Relaxed structures from a DFT study of the aqueous oxidation of the Si-H bond of SiH-H on an edge of a ten-atom cage cut from silicon and capped with H, as on a (100) face (a cluster model of silicon) by peracetic acid; 3 further explicit waters

They can include metastable forms and fragments. Learned potentials proposed many of the starting structures.

The reactants' complex (2 C, 26 H, 6 O and 10 Si atoms, singlet), relaxed in B3LYP-D4 in a continuum of water:
44
pbc="F F F"
Si 1.046 0.423 -1.79
Si 0.343 1.971 -0.173
Si -0.921 3.65 -1.218
Si -2.793 2.707 -2.275
Si -2.076 1.145 -3.875
Si -0.821 -0.543 -2.833
Si -2.167 -1.615 -1.236
Si -2.87 -0.066 0.382
Si -0.995 0.888 1.421
Si -4.117 1.623 -0.668
H -4.586 2.609 0.346
O 2.619 -2.411 3.066
O 2.26 -1.142 3.617
C 2.635 -0.096 2.846
C 2.358 1.196 3.551
O 3.147 -0.216 1.752
O 0.455 -3.152 1.812
O 1.582 -3.625 -0.6
O 3.901 -2.316 0.046
H 1.88 1.116 -2.812
H 1.879 -0.634 -1.16
H 1.529 2.582 0.492
H -1.366 4.65 -0.207
H -0.081 4.361 -2.222
H -3.589 3.779 -2.941
H -3.257 0.548 -4.56
H -1.246 1.827 -4.907
H -0.369 -1.535 -3.852
H -1.412 -2.721 -0.588
H -3.358 -2.207 -1.907
H -3.712 -0.753 1.404
H -1.428 1.859 2.464
H -0.211 -0.181 2.099
H -5.319 1.031 -1.32
H 1.761 -2.692 2.594
H 1.56 1.089 4.296
H 2.1 1.962 2.808
H 3.284 1.503 4.064
H -0.161 -2.406 1.748
H 0.773 -3.31 0.883
H 2.436 -3.15 -0.436
H 1.168 -3.156 -1.34
H 3.636 -1.667 0.735
H 4.504 -2.926 0.496

The products' complex (2 C, 26 H, 6 O and 10 Si atoms, singlet), relaxed in B3LYP-D4 in a continuum of water:
44
pbc="F F F"
Si 2.731 -2.524 2.761
Si 0.626 -3.557 2.668
Si 0.381 -4.551 0.558
Si 0.492 -2.903 -1.111
Si 2.568 -1.81 -1.008
Si 2.866 -0.856 1.116
Si 1.181 0.73 1.505
Si -0.926 -0.289 1.314
Si -1.06 -1.951 2.972
Si -1.214 -1.317 -0.785
H -0.488 0.398 -2.165
O -1.255 -0.23 -2.046
O -0.41 3.646 -0.79
C -1.349 3.661 0.007
C -1.236 4.227 1.393
O -2.532 3.156 -0.27
O 0.56 1.671 -2.417
O -2.855 1.974 -2.54
O -0.995 2.851 -4.415
H 2.943 -1.918 4.106
H 3.798 -3.542 2.547
H 0.526 -4.599 3.731
H -0.927 -5.26 0.475
H 1.458 -5.558 0.347
H 0.33 -3.538 -2.453
H 2.627 -0.743 -2.045
H 3.669 -2.774 -1.286
H 4.202 -0.193 1.183
H 1.33 1.284 2.88
H 1.322 1.855 0.546
H -2 0.718 1.55
H -2.393 -2.615 2.922
H -0.916 -1.325 4.316
H -2.541 -1.989 -0.813
H -2.442 1.098 -2.364
H -2.136 4.799 1.657
H -1.159 3.382 2.099
H -0.337 4.849 1.482
H 0.261 2.371 -1.79
H 1.497 1.513 -2.226
H -2.293 2.351 -3.258
H -2.587 2.73 -1.202
H -1.035 2.366 -5.253
H -0.283 2.413 -3.899

An intermediate (2 C, 26 H, 6 O and 10 Si atoms, singlet), relaxed in B3LYP-D4 in a continuum of water:
44
pbc="F F F"
Si 2.897 -3.089 -2.645
Si 3.337 -2.011 -0.607
Si 2.551 0.193 -0.753
Si 0.241 0.262 -1.167
Si -0.2 -0.924 -3.146
Si 0.584 -3.131 -3.043
Si -0.516 -4.159 -1.246
Si -0.145 -2.878 0.686
Si 2.156 -3.089 1.108
Si -0.936 -0.552 0.699
H -2.364 -0.93 0.499
O -1.575 1.315 1.136
O -2.485 1.856 0.164
C -2.2 3.108 -0.198
C -3.16 3.614 -1.232
O -1.268 3.755 0.258
O -2.312 2.028 3.54
O -0.102 2.972 4.139
O 0.885 3.238 1.845
H 3.593 -2.385 -3.76
H 3.427 -4.482 -2.604
H 4.809 -2.01 -0.353
H 2.837 0.916 0.523
H 3.278 0.921 -1.833
H -0.083 1.688 -1.465
H -1.668 -0.932 -3.413
H 0.442 -0.208 -4.287
H 0.311 -3.829 -4.335
H -0.047 -5.571 -1.114
H -1.972 -4.226 -1.573
H -0.812 -3.64 1.798
H 2.518 -2.436 2.402
H 2.619 -4.505 1.206
H -0.385 -0.328 2.072
H -2.109 1.704 2.605
H -3.56 4.583 -0.9
H -3.978 2.908 -1.415
H -2.599 3.778 -2.166
H -1.079 2.568 3.95
H -2.542 1.238 4.055
H 0.349 3.097 3.196
H -0.203 3.851 4.545
H 0.099 3.285 1.243
H 1.367 2.435 1.59
